Relaxed structures from a DFT study of these cases:
- N on O's site with added F near the interface of amorphous SiO2 on amorphous InGaZnO4 (model 2)
- N on O's site near the interface of amorphous SiO2 on amorphous InGaZnO4 (model 2)

They can include metastable forms and reference structures, such as a clean host or a free molecule. Learned potentials proposed many of the starting structures, and made any amorphous part.

A periodic cell (FGa20In20NO149Si35Zn20), relaxed in HSE06:
246
Lattice="11 0 0 0 11 0 0 0 26.7144" pbc="T T T"
In 8.328 5.924 0.054
In 10.969 9.211 0.069
Zn 9.015 1.32 0.226
O 6.948 1.601 0.192
Zn 10.712 3.685 0.543
O 7.191 4.094 0.541
O 6.603 7.051 0.675
Zn 5.846 0.275 0.923
O 6.777 9.618 0.882
O 9.712 10.723 1.028
Zn 2.692 7.77 1.143
Ga 2.51 10.692 1.089
O 9.716 8.038 1.297
O 3.929 6.431 1.645
Zn 2.375 2.654 1.696
O 4.199 0.172 1.783
O 9.55 2.579 1.775
O 1.484 9.303 1.787
O 1.041 4.186 1.92
O 9.036 5.512 2.01
O 1.603 0.988 2.198
Zn 10.677 6.747 2.301
In 8.447 9.409 2.263
Zn 10.521 0.845 2.491
In 7.864 3.558 2.537
In 5.683 6.781 2.567
O 3.571 3.476 2.878
O 1.458 6.957 2.93
In 2.822 5.375 3.09
O 7.409 7.79 3.39
O 6.64 2.157 3.458
Ga 4.534 10.401 3.458
In 0.056 3.656 3.627
O 6.746 5.175 3.584
Ga 1.679 8.708 3.62
O 8.882 10.947 3.614
O 3.571 8.864 3.689
Ga 8.436 6.143 3.756
O 6.329 10.35 3.768
Zn 4.79 2.492 3.969
O 9.166 4.188 4.241
Zn 1.845 0.921 4.342
O 0.064 1.745 4.279
O 10.003 6.925 4.297
O 4.419 6.328 4.373
O 3.82 0.73 4.528
Ga 7.315 0.797 4.54
O 0.884 10.092 4.609
O 1.519 4.693 4.923
Zn 6.887 8.806 5.059
Zn 10.016 0.151 5.231
Ga 5.743 5.185 5.29
O 4.568 3.735 5.512
Ga 3.757 7.757 5.473
O 1.834 7.901 5.49
In 0.275 6.421 5.83
O 8.582 1.417 5.858
Ga 2.765 3.751 6.03
O 6.738 6.653 5.982
O 5.077 9.05 5.954
In 9.047 3.384 6.17
O 8.255 9.67 6.157
O 6.152 1.022 6.263
O 2.222 1.973 6.26
In 4.345 0.061 6.502
O 7.068 4.163 6.488
Ga 1.063 9.522 6.455
O 9.546 5.387 6.814
O 0.011 0.025 6.948
O 4.099 6.749 7.044
O 2.682 9.964 7.21
Ga 7.803 5.818 7.321
Zn 7.769 0.326 7.44
Ga 0.796 1.596 7.424
Zn 6.168 2.711 7.404
Zn 5.767 7.759 7.438
O 10.771 8.365 7.429
O 10.618 3.002 7.513
Ga 8.934 8.792 7.604
O 1.21 6.122 7.657
O 2.957 4.184 7.777
O 7.856 7.455 8.245
Zn 0.082 4.655 8.314
Ga 3.02 6.024 8.353
O 4.37 0.691 8.571
Zn 3.362 2.467 8.628
O 7.389 1.773 8.799
O 8.314 9.967 8.913
Ga 0.511 7.459 9.015
O 5.43 8.821 8.957
O 1.634 1.682 9.09
O 5.197 3.224 9.115
O 7.338 5.051 9.072
In 3.535 9.543 9.053
O 2.359 7.699 9.342
O 10.382 6.051 9.473
F 1.815 4.843 9.94
O 4.317 5.891 9.853
O 9.976 1.142 9.962
Ga 5.752 4.739 9.992
Ga 8.57 2.271 10.116
Ga 8.793 5.525 10.117
In 5.577 1.422 10.222
In 6.94 8.712 10.318
Zn 9.662 10.262 10.29
O 10.878 8.673 10.454
Ga 0.644 1.551 10.597
O 9.227 3.854 10.799
O 3.083 10.243 10.877
O 8.209 6.855 11.207
Ga 2.6 3.882 11.274
O 5.843 10.603 11.29
Ga 3.903 6.895 11.403
O 7.428 1.804 11.556
N 4.006 2.57 11.642
O 1.01 3.032 11.713
O 5.587 7.652 11.727
In 1.435 9.376 11.662
O 8.467 9.451 11.706
O 6.201 4.596 11.842
O 0.6 0.343 11.951
In 9.841 7.736 12.318
O 3.33 1.523 12.368
Zn 10.485 4.264 12.389
O 3.212 5.287 12.356
O 2.727 7.882 12.362
O 0.061 6.081 12.512
In 4.135 10.585 12.633
In 7.422 10.968 12.668
In 6.876 6.402 12.784
Zn 7.434 3.234 12.856
In 4.541 4.02 13.412
Zn 1.703 6.473 13.436
In 1.377 1.671 13.477
O 0.369 8.838 13.452
O 8.749 4.326 13.695
O 8.464 7.237 13.882
O 2.339 10.611 13.861
O 5.701 0.018 14.009
O 8.71 0.467 14.112
O 5.969 2.651 14.14
O 10.833 2.968 14.156
O 5.497 5.907 14.293
O 2.722 3.115 14.416
Si 1.133 9.758 14.566
Si 9.642 3.719 14.944
Si 5.655 1.303 15.028
O 0.096 10.914 15.062
O 2.022 6.364 15.293
Si 9.481 10.741 15.3
Si 8.254 7.827 15.379
O 9.106 9.178 15.448
Si 5.387 7 15.526
O 4.094 7.944 15.454
O 6.646 8.023 15.463
O 4.18 1.377 15.684
O 8.628 2.826 15.818
O 1.667 8.946 15.824
Si 3.283 2.713 15.872
O 10.195 4.837 16
Si 2.592 7.625 16.05
O 4.274 3.934 16.244
O 6.674 1.154 16.256
O 8.685 6.857 16.572
O 9.132 0.415 16.724
Si 8.114 1.653 16.783
O 2.144 2.416 16.944
O 5.439 6.173 16.911
Si 9.574 5.686 17.233
Si 4.947 4.749 17.464
O 2.763 7.544 17.656
O 6.183 3.925 18.041
O 8.653 4.772 18.183
O 10.65 6.368 18.223
O 0.427 0.997 18.261
O 8.045 2.193 18.299
Si 1.71 1.989 18.427
O 3.832 4.9 18.604
Si 7.614 3.686 18.736
O 2.891 1.186 19.217
O 1.299 3.324 19.227
Si 2.717 8.009 19.186
O 9.869 9.892 19.303
O 3.157 9.547 19.413
Si 10.8 0.212 19.527
Si 10.986 6.729 19.768
O 1.242 7.732 19.769
Si 3.917 5.506 20.102
O 3.716 7.096 20.058
Si 2.673 10.884 20.181
O 7.509 3.795 20.336
O 9.928 1.274 20.391
O 1.085 10.774 20.424
O 9.824 7.575 20.534
Si 1.327 4.106 20.639
O 0.277 5.339 20.566
O 5.382 5.293 20.671
Si 9.368 9.117 20.668
O 2.787 4.732 20.952
O 7.777 9.158 21.008
Si 6.543 4.5 21.421
O 3.377 0.087 21.614
Si 9.428 0.725 21.828
O 1.04 2.988 21.774
O 7.81 0.656 21.916
O 9.921 10.135 21.866
O 5.657 10.044 22.199
Si 7.25 10.141 22.208
O 5.833 3.347 22.294
O 7.332 5.589 22.276
Si 4.39 10.808 22.833
O 10.054 1.686 22.956
Si 0.484 2.423 23.168
O 9.615 5.119 23.383
O 8.82 7.528 23.387
O 4.921 1.183 23.494
Si 8.26 6.006 23.517
Si 5.292 2.735 23.655
O 7.808 9.846 23.706
O 1.385 1.368 24.026
O 3.735 9.931 24.022
O 3.924 3.461 24.188
O 0.496 3.647 24.207
O 0.932 6.167 24.253
Si 8.836 8.794 24.391
Si 10.776 5.052 24.473
O 6.442 2.964 24.781
O 3.239 7.455 24.769
O 7.534 5.753 24.904
O 10.251 9.332 24.87
Si 3.949 8.851 25.211
Si 2.051 6.524 25.361
O 5.549 8.611 25.384
Si 1.161 1.434 25.64
Si 3.429 3.662 25.706
O 8.106 8.293 25.778
O 2.73 5.1 25.886
O 10.206 5.086 26.009
O 10.736 2.006 26.14
O 2.346 2.506 26.25
O 1.448 10.99 26.286
Si 6.326 3.046 26.391
Si 6.672 8.408 26.506
O 1.306 7.32 26.551
O 4.719 3.314 26.668
O 3.458 9.307 26.677

A periodic cell (FGa20In20NO149Si35Zn20), relaxed in HSE06:
246
Lattice="11 0 0 0 11 0 0 0 26.7144" pbc="T T T"
In 8.314 5.886 0.058
In 10.96 9.18 0.078
Zn 9.002 1.287 0.215
O 6.939 1.57 0.156
O 7.181 4.064 0.549
Zn 10.7 3.652 0.562
O 6.599 7.017 0.689
Zn 5.841 0.247 0.896
O 6.77 9.586 0.882
O 9.701 10.691 1.024
Ga 2.505 10.656 1.091
Zn 2.675 7.721 1.166
O 9.709 8.006 1.308
Zn 2.378 2.634 1.704
O 3.927 6.389 1.667
O 4.2 0.148 1.765
O 9.523 2.539 1.756
O 1.471 9.275 1.795
O 1.034 4.154 1.937
O 9.03 5.478 2.014
O 1.606 0.963 2.184
Zn 10.676 6.715 2.304
In 8.436 9.372 2.27
Zn 10.521 0.831 2.465
In 7.865 3.528 2.55
In 5.68 6.754 2.581
O 3.563 3.451 2.908
O 1.46 6.929 2.928
In 2.819 5.349 3.123
O 6.625 2.124 3.442
O 7.408 7.749 3.408
Ga 4.534 10.36 3.429
O 6.744 5.152 3.603
Ga 1.679 8.681 3.629
O 8.872 10.909 3.61
In 0.082 3.646 3.671
O 3.571 8.829 3.69
Ga 8.445 6.106 3.759
O 6.322 10.289 3.764
Zn 4.78 2.458 3.978
O 0.055 1.714 4.243
Zn 1.842 0.899 4.334
O 9.178 4.162 4.251
O 10.009 6.889 4.304
O 4.415 6.292 4.399
O 3.82 0.693 4.501
Ga 7.311 0.753 4.51
O 0.885 10.067 4.612
O 1.537 4.674 4.965
Zn 6.867 8.753 5.088
Zn 10.028 0.146 5.202
Ga 5.749 5.189 5.307
Ga 3.732 7.704 5.513
O 1.824 7.869 5.491
O 4.587 3.691 5.585
O 8.586 1.408 5.816
In 0.257 6.408 5.862
O 6.714 6.66 6.048
O 5.056 8.985 5.99
Ga 2.757 3.714 6.114
O 6.149 0.97 6.187
O 2.188 1.942 6.204
In 9.054 3.363 6.195
O 8.222 9.635 6.183
O 7.096 4.178 6.43
Ga 1.046 9.508 6.464
In 4.332 10.99 6.454
O 9.531 5.367 6.849
O 10.982 0.012 6.932
Zn 6.007 2.727 7.08
O 4.074 6.659 7.067
O 2.667 9.93 7.209
Zn 7.815 0.324 7.394
Ga 0.8 1.569 7.408
Ga 7.772 5.777 7.373
O 10.752 8.352 7.429
O 10.624 2.982 7.543
Zn 5.715 7.704 7.499
Ga 8.908 8.759 7.628
O 1.203 6.122 7.679
O 2.838 4.111 7.882
Zn 0.073 4.656 8.337
O 7.881 7.405 8.323
Ga 2.99 5.986 8.402
O 4.432 0.554 8.496
O 7.538 1.768 8.738
Zn 3.397 2.386 8.807
O 5.271 3.18 8.794
O 8.296 9.942 8.93
O 1.659 1.539 9.045
Ga 0.512 7.474 9.02
O 7.28 5.016 9.133
O 5.388 8.682 9.069
In 3.551 9.574 9.079
O 2.349 7.757 9.322
O 10.367 6.08 9.478
In 5.783 1.349 9.939
O 4.249 5.739 9.921
O 10.051 1.123 10.015
Ga 5.661 4.505 10.031
F 1.722 4.973 10.043
Ga 8.673 2.287 10.087
Ga 8.761 5.555 10.092
Zn 9.665 10.255 10.265
In 6.964 8.608 10.366
O 10.914 8.706 10.481
Ga 0.745 1.51 10.593
O 9.308 3.884 10.759
N 4.14 2.645 10.93
O 3.078 10.414 10.886
Ga 2.724 3.927 11.159
O 5.86 10.664 11.247
O 8.269 6.846 11.263
O 7.487 1.831 11.497
Ga 4.037 6.801 11.475
In 1.543 9.338 11.635
O 1.16 3.011 11.689
O 8.486 9.462 11.714
O 5.702 7.52 11.785
O 6.135 4.54 11.898
O 0.696 0.381 12.009
Zn 10.638 4.33 12.191
O 3.94 2.172 12.325
O 2.755 7.775 12.281
In 9.875 7.8 12.333
In 4.157 0.034 12.538
O 3.261 5.169 12.451
In 7.441 0.004 12.62
O 0.066 6.131 12.554
Zn 7.373 3.216 12.806
In 7.026 6.259 12.875
Zn 1.718 6.511 13.445
O 0.501 8.908 13.447
In 1.11 1.76 13.553
In 4.541 4.057 13.61
O 8.441 4.565 13.686
O 2.47 10.762 13.837
O 8.52 7.357 13.929
O 5.739 0.136 13.976
O 8.79 0.608 13.998
O 10.614 3.226 13.962
O 6.008 2.739 14.257
O 5.515 5.961 14.336
O 2.583 2.935 14.482
Si 1.271 9.884 14.507
Si 9.451 3.963 14.832
O 0.184 0.065 14.931
Si 5.721 1.347 15.075
Si 9.549 10.898 15.201
O 2.007 6.482 15.303
Si 8.287 7.987 15.397
O 9.107 9.368 15.395
O 4.123 8.005 15.503
O 6.672 8.083 15.521
Si 5.413 7.058 15.556
O 8.553 2.967 15.723
O 4.263 1.396 15.776
O 1.747 9.103 15.809
Si 3.243 2.639 15.915
O 10.054 5.016 15.921
Si 2.604 7.732 16.058
O 4.156 3.979 16.166
O 6.78 1.128 16.256
O 9.3 0.625 16.617
Si 8.186 1.772 16.723
O 8.783 7.132 16.654
O 5.421 6.177 16.919
O 2.163 2.353 17.035
Si 9.512 5.819 17.225
Si 4.884 4.749 17.414
O 2.711 7.622 17.666
O 6.095 3.857 17.963
O 8.467 4.943 18.082
O 8.13 2.318 18.233
O 0.429 0.948 18.32
O 10.64 6.301 18.27
Si 1.689 1.957 18.51
O 3.788 4.887 18.575
Si 7.552 3.762 18.663
Si 2.678 8.018 19.213
O 2.864 1.186 19.332
O 1.241 3.31 19.254
O 9.842 9.864 19.329
O 3.126 9.544 19.49
Si 10.775 0.177 19.578
Si 10.96 6.704 19.807
O 1.207 7.717 19.8
O 3.682 7.074 20.043
Si 3.883 5.485 20.081
O 7.465 3.836 20.266
Si 2.636 10.868 20.27
O 9.886 1.244 20.418
O 1.047 10.748 20.499
O 0.253 5.326 20.623
O 9.785 7.547 20.553
Si 1.297 4.087 20.668
O 5.345 5.28 20.658
Si 9.33 9.089 20.692
O 2.766 4.705 20.942
O 7.739 9.136 21.028
Si 6.518 4.494 21.398
O 3.337 0.069 21.699
O 1.022 2.959 21.793
Si 9.393 0.698 21.858
O 9.881 10.105 21.891
O 7.776 0.63 21.951
O 5.627 10.014 22.233
Si 7.22 10.113 22.237
O 5.833 3.323 22.271
O 7.315 5.566 22.267
Si 4.38 10.793 22.889
O 10.032 1.658 22.98
Si 0.465 2.393 23.187
O 9.595 5.088 23.392
O 8.802 7.5 23.387
O 4.937 1.171 23.519
Si 8.239 5.978 23.517
Si 5.297 2.73 23.648
O 7.787 9.812 23.73
O 1.374 1.338 24.032
O 3.733 9.929 24.087
O 3.923 3.449 24.177
O 0.478 3.62 24.22
O 0.911 6.139 24.261
Si 8.825 8.759 24.402
Si 10.756 5.024 24.483
O 6.446 2.976 24.77
O 3.219 7.432 24.77
O 7.512 5.729 24.904
O 10.241 9.295 24.876
Si 3.941 8.812 25.24
Si 2.036 6.496 25.366
O 5.54 8.56 25.395
Si 1.163 1.401 25.648
Si 3.425 3.636 25.698
O 8.101 8.251 25.788
O 2.723 5.073 25.883
O 10.19 5.052 26.02
O 10.74 1.972 26.151
O 2.347 2.477 26.245
O 1.454 10.951 26.281
Si 6.322 3.025 26.382
Si 6.666 8.369 26.515
O 1.295 7.285 26.562
O 4.715 3.287 26.658
O 3.457 9.25 26.711

A periodic cell (FGa20In20NO149Si35Zn20, charge -1, net moment 1 μB), relaxed in HSE06:
246
Lattice="11 0 0 0 11 0 0 0 26.7144" pbc="T T T"
In 8.356 5.808 0.049
In 10.997 9.118 0.026
Zn 9.015 1.227 0.216
O 6.97 1.495 0.151
O 7.213 4.001 0.533
Zn 10.706 3.585 0.599
O 6.673 6.97 0.666
O 6.829 9.534 0.868
Zn 5.898 0.197 0.971
O 9.756 10.624 0.969
Ga 2.537 10.607 1.078
Zn 2.691 7.673 1.175
O 9.762 7.922 1.257
O 9.514 2.471 1.749
Zn 2.334 2.63 1.747
O 3.984 6.379 1.671
O 4.228 0.07 1.772
O 1.488 9.235 1.784
O 0.988 4.129 1.992
O 9.068 5.416 2.019
O 1.634 0.918 2.141
In 8.522 9.321 2.238
Zn 10.736 6.643 2.279
Zn 10.56 0.803 2.446
In 7.909 3.515 2.578
In 5.748 6.758 2.564
O 3.581 3.451 2.87
O 1.515 6.91 2.916
In 2.89 5.352 3.166
O 6.622 2.094 3.345
O 7.487 7.745 3.388
Ga 4.569 10.371 3.475
O 8.944 10.893 3.539
O 6.776 5.165 3.599
Ga 1.67 8.672 3.629
O 3.568 8.858 3.712
O 6.371 10.307 3.737
In 0.074 3.676 3.787
Ga 8.5 6.07 3.777
Zn 4.822 2.494 3.974
O 0.161 1.713 4.209
Zn 1.908 0.892 4.31
O 9.159 4.159 4.346
O 10.08 6.85 4.294
Ga 7.365 0.776 4.438
O 4.476 6.369 4.385
O 3.862 0.726 4.498
O 0.914 10.089 4.604
O 1.585 4.693 4.983
Zn 6.929 8.797 5.071
Zn 10.084 0.211 5.179
Ga 5.773 5.25 5.306
O 4.592 3.763 5.492
Ga 3.77 7.831 5.453
O 1.829 7.892 5.487
O 8.631 1.474 5.649
In 0.287 6.399 5.903
O 6.749 6.821 6.01
O 5.093 9.125 5.966
Ga 2.824 3.712 6.099
O 8.292 9.746 6.116
O 6.163 1.108 6.208
O 2.352 1.924 6.268
In 9.001 3.363 6.425
O 7.026 4.333 6.443
In 4.328 0.16 6.535
Ga 1.098 9.57 6.464
O 0.052 0.102 6.926
O 9.539 5.425 6.914
O 4.089 6.825 7.01
O 2.71 9.961 7.242
Zn 7.824 0.506 7.31
Zn 6.121 2.809 7.294
Ga 7.803 5.957 7.311
O 10.862 3.129 7.401
Zn 5.729 7.845 7.444
Ga 0.919 1.626 7.45
O 10.816 8.469 7.451
Ga 9.004 8.957 7.584
O 1.178 6.206 7.75
O 3.011 4.308 7.788
O 8.002 2.341 8.193
Ga 2.999 6.143 8.3
O 8.042 7.586 8.312
Zn 0.097 4.714 8.499
O 4.701 0.298 8.59
O 8.349 10.204 8.849
O 5.306 3.097 9.035
O 7.202 5.292 9.026
O 1.723 1.58 9.125
Ga 0.506 7.604 9.069
In 3.612 9.531 9.104
Zn 3.095 3.058 9.229
O 5.402 8.47 9.177
O 2.376 7.747 9.387
O 10.372 6.239 9.608
O 4.151 5.784 9.822
Ga 8.543 2.537 9.931
F 1.459 4.305 9.929
Ga 5.661 4.692 9.892
Ga 8.661 5.834 10.041
O 9.991 1.419 10.086
In 7.08 8.922 10.211
Zn 9.741 10.52 10.236
In 5.27 1.281 10.301
O 10.945 8.915 10.457
Ga 0.718 1.782 10.629
O 9.101 4.132 10.71
O 3.76 2.529 11.029
O 3.28 10.318 10.989
O 7.241 1.941 11.158
O 8.029 7.107 11.226
Ga 3.764 6.759 11.338
O 5.944 10.507 11.302
O 6.007 4.791 11.707
In 1.49 9.634 11.706
O 8.551 9.717 11.654
N 1.025 3.174 11.902
O 0.577 0.5 12.001
O 5.271 7.69 12.033
Zn 10.499 4.45 12.097
O 2.643 7.925 12.244
Ga 2.873 3.454 12.295
In 9.663 8.018 12.339
O 3.02 5.367 12.457
In 7.422 0.241 12.614
O 10.709 6.258 12.649
In 4.39 9.558 12.643
Zn 6.799 3.32 12.652
In 6.802 6.413 12.846
Zn 1.411 6.765 13.251
O 0.325 8.836 13.489
In 0.213 1.676 13.677
O 6.319 1.77 13.686
O 9.892 3.259 13.718
O 2.507 10.204 13.75
O 7.792 4.704 13.8
O 9.078 0.47 13.905
O 3.743 3.271 13.922
O 8.208 7.62 13.965
O 5.692 10.387 14.077
In 3.808 5.259 14.4
Si 1.221 9.709 14.55
O 5.492 6.415 14.56
Si 5.63 0.836 14.838
O 1.636 2.488 14.816
Si 8.89 3.986 14.756
O 2.28 6.512 15.119
O 0.226 10.925 15.078
O 4.18 1.274 15.344
Si 9.579 10.834 15.288
Si 3.121 2.522 15.473
Si 8.205 8.045 15.524
O 9.117 9.356 15.631
O 8.05 2.96 15.678
O 9.776 4.855 15.829
O 4.101 8.245 15.846
Si 5.417 7.316 15.922
O 1.518 8.892 15.903
O 6.681 8.278 16.033
O 6.621 0.825 16.145
O 3.943 4.045 16.163
Si 2.589 7.729 16.163
O 9.23 0.77 16.54
Si 7.898 1.68 16.634
O 8.764 7.027 16.618
O 2.606 2.196 17.044
O 5.22 6.193 17.077
Si 9.393 5.669 17.179
Si 4.691 4.696 17.458
O 2.556 7.373 17.72
O 5.935 3.819 17.928
O 8.341 4.83 18.063
O 0.582 0.839 18.222
O 7.851 2.183 18.165
O 10.584 6.103 18.184
Si 1.891 1.84 18.393
Si 7.386 3.659 18.615
O 3.668 4.805 18.677
O 1.355 3.163 19.181
O 9.915 9.779 19.213
Si 2.587 7.865 19.258
O 2.962 1.05 19.352
O 3.04 9.397 19.437
Si 10.85 0.109 19.465
Si 10.873 6.516 19.733
O 1.122 7.531 19.821
O 3.623 6.99 20.113
O 7.35 3.741 20.218
Si 3.807 5.397 20.175
O 9.914 1.156 20.289
Si 2.647 10.747 20.251
O 9.698 7.423 20.408
O 0.16 5.12 20.519
O 1.056 10.677 20.469
Si 1.27 3.925 20.597
Si 9.339 9 20.555
O 5.269 5.204 20.752
O 7.746 9.073 20.904
O 2.669 4.636 21.017
Si 6.482 4.399 21.408
Si 9.421 0.601 21.732
O 1.004 2.795 21.721
O 3.347 10.883 21.686
O 7.803 0.551 21.823
O 9.89 10.001 21.765
Si 7.261 10.036 22.144
O 5.668 9.923 22.195
O 5.837 3.211 22.279
O 7.336 5.448 22.251
O 10.043 1.524 22.893
Si 4.411 10.673 22.868
Si 0.464 2.271 23.137
O 8.793 7.43 23.323
O 9.627 5.038 23.368
O 4.941 1.064 23.494
Si 8.259 5.903 23.492
O 7.855 9.76 23.631
Si 5.306 2.619 23.657
O 1.369 1.244 24.016
O 0.469 3.518 24.145
O 3.77 9.813 24.066
O 3.938 3.347 24.183
O 0.958 6.029 24.262
Si 8.862 8.694 24.334
Si 10.784 4.928 24.462
O 6.46 2.877 24.768
O 3.261 7.335 24.778
O 10.296 9.189 24.802
O 7.55 5.668 24.889
Si 3.974 8.723 25.243
Si 2.072 6.404 25.373
O 5.574 8.492 25.394
Si 1.174 1.334 25.637
Si 3.45 3.545 25.708
O 8.136 8.229 25.729
O 2.759 4.987 25.897
O 10.216 4.951 25.997
O 10.758 1.917 26.144
O 2.357 2.405 26.232
O 1.478 10.88 26.258
Si 6.352 2.949 26.386
Si 6.724 8.326 26.495
O 1.326 7.207 26.554
O 4.744 3.202 26.66
O 3.473 9.184 26.697

A periodic cell (FGa20In20NO149Si35Zn20, charge -2), relaxed in HSE06:
246
Lattice="11 0 0 0 11 0 0 0 26.7144" pbc="T T T"
In 0.009 9.118 0.03
O 3.484 9.174 0.011
O 6.976 1.494 0.144
In 8.362 5.815 0.056
Zn 9.02 1.217 0.217
O 7.216 4.004 0.525
Zn 10.699 3.582 0.604
O 6.689 6.985 0.673
O 6.852 9.552 0.875
Zn 5.933 0.222 1.048
O 9.768 10.618 0.967
Ga 2.543 10.61 1.089
Zn 2.693 7.67 1.197
O 9.768 7.913 1.246
O 9.505 2.463 1.737
O 3.997 6.375 1.669
O 4.234 0.074 1.783
Zn 2.321 2.632 1.759
O 1.484 9.241 1.786
O 0.977 4.127 1.995
O 9.071 5.411 2.013
O 1.633 0.918 2.139
In 8.54 9.314 2.248
Zn 10.744 6.631 2.272
Zn 10.561 0.804 2.453
In 7.909 3.511 2.577
In 5.753 6.763 2.571
O 3.597 3.46 2.836
O 1.528 6.911 2.898
In 2.903 5.353 3.178
O 6.618 2.074 3.317
O 7.496 7.744 3.386
Ga 4.567 10.367 3.489
O 8.946 10.899 3.532
O 6.776 5.161 3.586
Ga 1.669 8.671 3.634
O 3.567 8.856 3.709
O 6.374 10.308 3.724
In 0.08 3.681 3.805
Ga 8.503 6.062 3.781
Zn 4.821 2.492 3.954
O 0.156 1.714 4.2
Zn 1.901 0.897 4.348
O 9.153 4.158 4.329
O 10.091 6.852 4.261
O 4.475 6.375 4.384
O 3.862 0.73 4.5
Ga 7.356 0.778 4.455
O 0.908 10.091 4.602
O 1.598 4.694 4.966
Zn 6.942 8.796 5.077
Zn 10.072 0.209 5.186
Ga 5.774 5.25 5.302
O 4.586 3.762 5.456
Ga 3.772 7.835 5.465
O 1.829 7.892 5.475
O 8.637 1.495 5.638
In 0.262 6.421 5.905
O 6.752 6.819 5.977
O 5.104 9.132 5.956
Ga 2.827 3.709 6.092
O 8.312 9.774 6.093
O 6.176 1.107 6.189
O 2.335 1.926 6.257
In 8.994 3.384 6.426
O 7.013 4.339 6.439
In 4.337 0.163 6.533
Ga 1.094 9.569 6.463
O 9.513 5.452 6.84
O 0.058 0.106 6.924
O 4.095 6.842 7.019
O 2.714 9.959 7.218
Zn 7.847 0.526 7.327
Zn 6.123 2.811 7.291
Ga 7.805 5.979 7.312
O 10.876 3.154 7.366
Zn 5.752 7.853 7.447
O 10.801 8.452 7.417
Ga 0.913 1.633 7.471
Ga 9.006 8.994 7.584
O 1.18 6.193 7.719
O 3.054 4.316 7.764
O 7.996 2.363 8.174
O 7.963 7.647 8.248
Ga 2.997 6.143 8.309
Zn 0.159 4.679 8.512
O 4.704 0.294 8.574
O 8.377 10.229 8.855
O 5.316 3.099 9.021
O 7.227 5.29 9.017
Ga 0.476 7.559 9.049
O 1.718 1.64 9.135
In 3.608 9.521 9.088
O 5.392 8.47 9.181
Zn 3.071 3.118 9.264
O 2.345 7.755 9.347
O 10.317 6.18 9.514
O 4.188 5.808 9.809
O 10.005 1.423 9.947
Ga 8.541 2.504 9.923
F 1.589 4.502 9.893
Ga 5.675 4.687 9.884
Ga 8.666 5.743 10.102
In 7.091 8.911 10.184
In 5.243 1.291 10.292
Zn 9.765 10.541 10.346
O 10.889 8.801 10.44
Ga 0.69 1.737 10.66
O 9.089 4.068 10.766
O 3.801 2.593 11.037
O 3.243 10.32 10.953
O 7.234 1.905 11.136
O 8.029 7.063 11.22
O 5.895 10.496 11.269
Ga 3.805 6.722 11.361
In 1.462 9.568 11.638
O 8.507 9.67 11.637
O 6.04 4.786 11.691
O 0.368 0.304 11.869
N 0.994 2.98 12.023
Zn 10.583 4.341 12.111
O 5.287 7.681 12.052
O 2.663 7.91 12.216
Ga 2.774 3.44 12.264
In 9.663 7.969 12.309
O 3.035 5.348 12.453
In 7.343 0.201 12.601
Zn 6.855 3.307 12.625
O 10.717 6.194 12.585
In 4.35 9.552 12.611
In 6.811 6.396 12.863
Zn 1.395 6.758 13.223
O 0.332 8.732 13.477
In 0.385 1.733 13.627
O 6.249 1.796 13.66
O 2.444 10.229 13.676
O 9.855 3.179 13.768
O 7.787 4.688 13.81
O 8.882 0.376 13.926
O 3.505 3.248 13.982
O 8.236 7.595 13.973
O 5.639 10.4 14.047
In 3.775 5.228 14.404
Si 1.176 9.704 14.49
O 5.474 6.384 14.561
Si 5.598 0.849 14.818
Si 8.882 3.957 14.768
O 0.146 10.906 14.949
O 2.264 6.529 15.107
O 1.538 2.319 15.168
Si 9.52 10.81 15.255
O 4.156 1.265 15.35
Si 8.21 8.029 15.53
Si 3.085 2.493 15.56
O 8.01 2.986 15.729
O 9.152 9.314 15.685
O 9.773 4.853 15.828
O 4.098 8.255 15.809
Si 5.412 7.321 15.897
O 1.527 8.939 15.866
O 6.671 8.293 15.983
O 6.6 0.82 16.121
Si 2.581 7.76 16.126
O 3.986 4.07 16.167
O 9.213 0.757 16.521
Si 7.879 1.663 16.625
O 8.681 6.981 16.646
O 5.23 6.235 17.091
O 2.822 2.231 17.213
Si 9.392 5.652 17.182
Si 4.716 4.727 17.459
O 2.554 7.421 17.693
O 5.965 3.868 17.943
O 8.417 4.771 18.114
O 0.65 0.87 18.247
O 7.814 2.139 18.174
O 10.589 6.14 18.166
Si 1.955 1.874 18.465
Si 7.404 3.632 18.623
O 3.689 4.833 18.681
O 1.364 3.201 19.209
Si 2.596 7.897 19.233
O 9.922 9.818 19.203
O 3.04 9.431 19.43
Si 10.873 0.137 19.461
O 2.969 1.095 19.493
Si 10.88 6.549 19.713
O 1.135 7.554 19.807
O 3.642 7.03 20.088
O 7.343 3.719 20.23
Si 3.823 5.437 20.169
O 9.935 1.185 20.286
Si 2.64 10.744 20.299
O 9.708 7.46 20.393
O 0.163 5.161 20.519
Si 9.345 9.034 20.54
O 1.046 10.669 20.49
Si 1.28 3.975 20.613
O 5.282 5.24 20.762
O 7.753 9.104 20.896
O 2.678 4.696 21.023
Si 6.484 4.406 21.406
Si 9.433 0.629 21.725
O 1.018 2.849 21.744
O 3.323 10.817 21.744
O 7.813 0.578 21.824
O 9.889 10.027 21.761
Si 7.277 10.06 22.146
O 5.685 9.94 22.215
O 5.818 3.232 22.281
O 7.355 5.441 22.251
O 10.055 1.549 22.889
Si 4.421 10.668 22.898
Si 0.475 2.294 23.146
O 8.79 7.442 23.317
O 9.647 5.056 23.373
O 4.934 1.078 23.491
Si 8.271 5.91 23.492
O 7.878 9.78 23.63
Si 5.301 2.632 23.659
O 1.376 1.255 24.015
O 3.796 9.825 24.112
O 3.936 3.358 24.19
O 0.475 3.527 24.169
O 0.976 6.036 24.269
Si 8.874 8.703 24.332
Si 10.796 4.942 24.474
O 6.463 2.882 24.764
O 3.279 7.337 24.792
O 10.314 9.184 24.799
O 7.564 5.676 24.89
Si 3.991 8.722 25.275
Si 2.087 6.409 25.384
O 5.59 8.493 25.412
Si 1.182 1.334 25.639
Si 3.454 3.547 25.719
O 8.147 8.244 25.727
O 2.769 4.991 25.91
O 10.226 4.963 26.005
O 10.764 1.91 26.143
O 2.36 2.409 26.233
O 1.498 10.88 26.253
Si 6.36 2.947 26.384
Si 6.744 8.343 26.508
O 1.336 7.212 26.559
O 4.752 3.197 26.659
